Relaxed structures: P-3m1 CaI2(0001) on F-43m GaAs(110)

5 cells of CaI2(0001) on 4 of GaAs(110), with [1-100] along [1-10]; the film is strained by +3.1% and +1.1% in the plane and −2.2% along its normal. The learned potential PET-MAD placed the film on the substrate, for up to three pairs of terminations. DFT then relaxed up to 6 Å on each side of the interface, with the rest of the substrate held and the rest of the film rigid, and the same atoms of each slab alone.

The interface (48 As, 15 Ca, 48 Ga and 30 I atoms), relaxed in r2SCAN+rVV10:
141
Lattice="-7.9899 0 0 -3.9949 -11.2994 0 0 0 56" pbc="T T F"
As -7.998 -10.071 6.609
As -4.003 -10.071 6.609
As -7.998 -4.421 6.609
As -4.003 -4.421 6.609
Ga -9.995 -8.879 7.278
Ga -6 -8.879 7.278
Ga -6 -3.229 7.278
Ga -2.005 -3.229 7.278
Ga -7.991 -11.285 8.762
Ga -3.996 -11.285 8.762
Ga -7.991 -5.635 8.762
Ga -3.996 -5.635 8.762
As -9.99 -7.053 8.862
As -5.995 -7.053 8.862
As -5.995 -1.403 8.862
As -2 -1.403 8.862
As -7.991 -9.912 10.828
As -3.996 -9.912 10.828
As -7.991 -4.263 10.828
As -3.996 -4.263 10.828
Ga -9.988 -8.489 10.859
Ga -5.992 -8.489 10.859
Ga -5.992 -2.839 10.859
Ga -1.998 -2.839 10.859
As -9.987 -7.062 12.841
As -5.992 -7.062 12.841
Ga -7.99 -5.65 12.841
Ga -3.995 -5.65 12.841
As -5.992 -1.412 12.841
As -1.998 -1.412 12.841
Ga -3.995 0 12.841
Ga 0 0 12.841
As -7.99 -9.887 14.839
As -3.995 -9.887 14.839
Ga -9.987 -8.475 14.839
Ga -5.992 -8.475 14.839
As -7.99 -4.237 14.839
As -3.995 -4.237 14.839
Ga -5.992 -2.825 14.839
Ga -1.998 -2.825 14.839
As -9.987 -7.062 16.836
As -5.992 -7.062 16.836
Ga -7.99 -5.65 16.836
Ga -3.995 -5.65 16.836
As -5.992 -1.412 16.836
As -1.998 -1.412 16.836
Ga -3.995 0 16.836
Ga 0 0 16.836
As -7.99 -9.887 18.834
As -3.995 -9.887 18.834
Ga -9.987 -8.475 18.834
Ga -5.992 -8.475 18.834
As -7.99 -4.237 18.834
As -3.995 -4.237 18.834
Ga -5.992 -2.825 18.834
Ga -1.998 -2.825 18.834
As -9.987 -7.062 20.831
As -5.992 -7.062 20.831
Ga -7.99 -5.65 20.831
Ga -3.995 -5.65 20.831
As -5.992 -1.412 20.831
As -1.998 -1.412 20.831
Ga -3.995 0 20.831
Ga 0 0 20.831
As -7.99 -9.887 22.829
As -3.995 -9.887 22.829
Ga -9.987 -8.475 22.829
Ga -5.992 -8.475 22.829
As -7.99 -4.237 22.829
As -3.995 -4.237 22.829
Ga -5.992 -2.825 22.829
Ga -1.998 -2.825 22.829
As -9.987 -7.082 24.846
As -5.989 -7.083 24.847
Ga -7.988 -5.663 24.81
Ga -3.993 -5.658 24.813
As -5.992 -1.433 24.847
As -1.994 -1.433 24.847
Ga -7.988 -0.01 24.812
Ga -3.993 -0.012 24.811
As -7.986 -9.873 26.813
As -3.991 -9.879 26.819
As -7.986 -4.234 26.817
As -3.991 -4.219 26.816
Ga -9.986 -8.453 26.907
Ga -5.987 -8.453 26.908
Ga -5.995 -2.803 26.909
Ga -1.988 -2.804 26.908
Ga -7.986 -6.06 28.402
Ga -3.99 -6.042 28.399
Ga -7.985 -0.401 28.407
Ga -3.991 -0.401 28.391
As -9.991 -7.248 29.06
As -5.98 -7.246 29.062
As -5.985 -1.596 29.062
As -1.996 -1.595 29.06
I -3.933 -9.794 32.257
I -3.943 -5.223 32.263
I -7.965 -3.031 32.315
I -7.989 -7.52 32.39
I -3.974 -0.679 32.358
Ca -5.299 -7.516 33.984
Ca -5.315 -2.99 34.018
Ca -1.301 -0.732 34.016
Ca -9.316 -9.764 34.104
Ca -9.306 -5.244 34.074
I -6.614 -9.764 35.763
I -2.703 -7.497 35.777
I -6.622 -5.259 35.755
I -2.672 -2.974 35.76
I -6.669 -0.751 35.775
I -4 -9.766 39.231
I -7.995 -7.506 39.231
I -4 -5.246 39.231
I -7.995 -2.986 39.231
I -4 -0.726 39.231
Ca -9.335 -9.764 40.966
Ca -5.34 -7.505 40.966
Ca -9.335 -5.245 40.966
Ca -5.34 -2.985 40.966
Ca -1.345 -0.725 40.966
I -6.682 -9.763 42.702
I -2.687 -7.503 42.702
I -6.682 -5.243 42.702
I -2.687 -2.983 42.702
I -6.682 -0.723 42.702
I -4.044 -9.765 46.045
I -8.039 -7.505 46.045
I -4.044 -5.245 46.045
I -8.039 -2.985 46.045
I -4.044 -0.726 46.045
Ca -9.381 -9.766 47.777
Ca -5.386 -7.506 47.777
Ca -9.381 -5.246 47.777
Ca -5.386 -2.986 47.777
Ca -1.391 -0.727 47.777
I -6.729 -9.764 49.5
I -2.733 -7.504 49.5
I -6.729 -5.244 49.5
I -2.733 -2.984 49.5
I -6.729 -0.724 49.5

The strained slab of P-3m1 CaI2(0001) alone (15 Ca and 30 I atoms), relaxed in r2SCAN+rVV10:
45
Lattice="-7.9899 0 0 -3.9949 -11.2994 0 0 0 30.24" pbc="T T F"
I -3.918 -9.769 6.592
I -7.912 -7.52 6.593
I -3.915 -5.249 6.585
I -7.907 -2.99 6.589
I -3.917 -0.732 6.583
Ca -9.256 -9.775 8.316
Ca -5.259 -7.508 8.314
Ca -9.254 -5.25 8.314
Ca -5.26 -2.991 8.312
Ca -1.263 -0.732 8.307
I -6.604 -9.77 10.039
I -10.598 -7.509 10.047
I -6.602 -5.25 10.045
I -2.611 -2.988 10.044
I -6.607 -0.734 10.047
I -4.036 -9.772 13.388
I -8.031 -7.512 13.388
I -4.036 -5.252 13.388
I -8.031 -2.993 13.388
I -4.036 -0.733 13.388
Ca -9.371 -9.771 15.124
Ca -5.376 -7.511 15.124
Ca -9.371 -5.251 15.124
Ca -5.376 -2.991 15.124
Ca -1.381 -0.731 15.124
I -6.718 -9.769 16.859
I -2.723 -7.509 16.859
I -6.718 -5.249 16.859
I -2.723 -2.99 16.859
I -6.718 -0.73 16.859
I -4.08 -9.772 20.202
I -8.075 -7.512 20.202
I -4.08 -5.252 20.202
I -8.075 -2.992 20.202
I -4.08 -0.732 20.202
Ca -9.417 -9.773 21.935
Ca -5.422 -7.513 21.935
Ca -9.417 -5.253 21.935
Ca -5.422 -2.993 21.935
Ca -1.427 -0.733 21.935
I -6.764 -9.77 23.657
I -2.769 -7.51 23.657
I -6.764 -5.251 23.657
I -2.769 -2.991 23.657
I -6.764 -0.731 23.657
